Relaxed crystal structures

Cs3Li2F5 (I4/mmm), relaxed in r2SCAN:
{"group": "I4/mmm", "cell": {"a": 4.107, "c": 22.237}, "sites": [["Cs", "2a", 0, 0, 0], ["Cs", "4e", 0, 0, 0.3629], ["Li", "4e", 0, 0, 0.2237], ["F", "2b", 0, 0, 0.5], ["F", "4d", 0, 0.5, 0.25], ["F", "4e", 0, 0, 0.1401]]}

K2LiCuF4 (P4/mmm), relaxed in r2SCAN:
{"group": "P4/mmm", "cell": {"a": 3.859, "c": 8.788}, "sites": [["Cu", "1a", 0, 0, 0], ["K", "2h", 0.5, 0.5, 0.3017], ["Li", "1b", 0, 0, 0.5], ["F", "2e", 0, 0.5, 0.5], ["F", "2g", 0, 0, 0.2026]]}

CsLi2F3 (P4/mmm), relaxed in r2SCAN:
{"group": "P4/mmm", "cell": {"a": 4.024, "c": 15.457}, "sites": [["Li", "2f", 0, 0.5, 0], ["F", "1a", 0, 0, 0], ["F", "1c", 0.5, 0.5, 0], ["F", "4i", 0, 0.5, 0.1343], ["Li", "2g", 0, 0, 0.1524], ["Li", "2h", 0.5, 0.5, 0.1169], ["F", "2g", 0, 0, 0.2885], ["Cs", "2h", 0.5, 0.5, 0.3035], ["Cs", "1b", 0, 0, 0.5], ["F", "1d", 0.5, 0.5, 0.5]]}

CsLi2F3 (Cmc21), relaxed in r2SCAN:
{"group": "Cmc2_1", "cell": {"a": 10.165, "b": 6.062, "c": 5.576}, "sites": [["Cs", "4a", 0, 0.3104, 0.03], ["F", "4a", 0, 0.8268, 0.028], ["Li", "8b", 0.1847, 0.8534, 0.0209], ["F", "8b", 0.2466, 0.8933, 0.3456]]}

Cs2Li3F5 (P321), relaxed in r2SCAN:
{"group": "P321", "cell": {"a": 5.202, "c": 8.14}, "sites": [["Cs", "2d", "1/3", "2/3", 0.6817], ["Li", "1a", 0, 0, 0], ["Li", "2d", "1/3", "2/3", 0.0902], ["F", "3e", 0.3404, 0, 0], ["F", "2d", "1/3", "2/3", 0.315]]}

Cs4Li3F7 (P321), relaxed in r2SCAN:
{"group": "P321", "cell": {"a": 5.161, "c": 14.085}, "sites": [["Cs", "2d", "1/3", "2/3", 0.8154], ["Cs", "2d", "1/3", "2/3", 0.3947], ["Li", "1a", 0, 0, 0], ["Li", "2d", "1/3", "2/3", 0.0527], ["F", "3e", 0.3413, 0, 0], ["F", "2d", "1/3", "2/3", 0.1829], ["F", "2d", "1/3", "2/3", 0.6034]]}

Cs4Li3F7 (P321), relaxed in LDA:
{"group": "P321", "cell": {"a": 5.016, "c": 13.626}, "sites": [["Cs", "2d", "1/3", "2/3", 0.8151], ["Cs", "2d", "1/3", "2/3", 0.3955], ["Li", "1a", 0, 0, 0], ["Li", "2d", "1/3", "2/3", 0.0542], ["F", "3e", 0.3439, 0, 0], ["F", "2d", "1/3", "2/3", 0.1859], ["F", "2d", "1/3", "2/3", 0.6042]]}

Cs4Li3F7 (C2/c), relaxed in r2SCAN:
{"group": "C2/c", "cell": {"a": 6.004, "b": 45.372, "c": 8.149, "beta": 92.2}, "sites": [["Cs", "8f", 0.2511, 0.0319, 0.9136], ["Cs", "8f", 0.7593, 0.0836, 0.0598], ["Cs", "8f", 0.7437, 0.1631, 0.9264], ["Cs", "8f", 0.2421, 0.2907, 0.9286], ["Li", "8f", 0.2485, 0.1094, 0.8645], ["Li", "8f", 0.253, 0.1344, 0.1404], ["Li", "8f", 0.7525, 0.2628, 0.1387], ["F", "8f", 0.7509, 0.025, 0.937], ["F", "8f", 0.266, 0.0939, 0.078], ["F", "8f", 0.2353, 0.1493, 0.9269], ["F", "8f", 0.7338, 0.2771, 0.9235], ["F", "4e", 0, 0.1423, 0.25], ["F", "4e", 0, 0.6496, 0.25], ["F", "4e", 0, 0.3969, 0.25], ["F", "4e", 0, 0.9037, 0.25], ["F", "4e", 0, 0.7707, 0.25], ["F", "4e", 0, 0.2779, 0.25]]}

Cs4Li3F7 (C2), relaxed in r2SCAN:
{"group": "C2", "cell": {"a": 5.979, "b": 11.683, "c": 16.234, "beta": 91.81}, "sites": [["Cs", "4c", 0.2466, 0.401, 0.1601], ["Cs", "4c", 0.7266, 0.408, 0.3297], ["Cs", "4c", 0.2304, 0.0906, 0.0915], ["Cs", "4c", 0.7414, 0.0946, 0.407], ["Li", "4c", 0.741, 0.2939, 0.0549], ["Li", "4c", 0.7407, 0.1993, 0.195], ["Li", "4c", 0.2338, 0.2079, 0.3185], ["F", "2a", 0, 0.3121, 0], ["F", "2a", 0, 0.8579, 0], ["F", "4c", 0.7584, 0.3547, 0.1603], ["F", "4c", 0.719, 0.1392, 0.0884], ["F", "4c", 0.487, 0.1818, 0.2542], ["F", "4c", -0.0086, 0.1497, 0.2523], ["F", "4c", 0.2168, 0.3654, 0.3383], ["F", "4c", 0.2466, 0.1196, 0.4145]]}
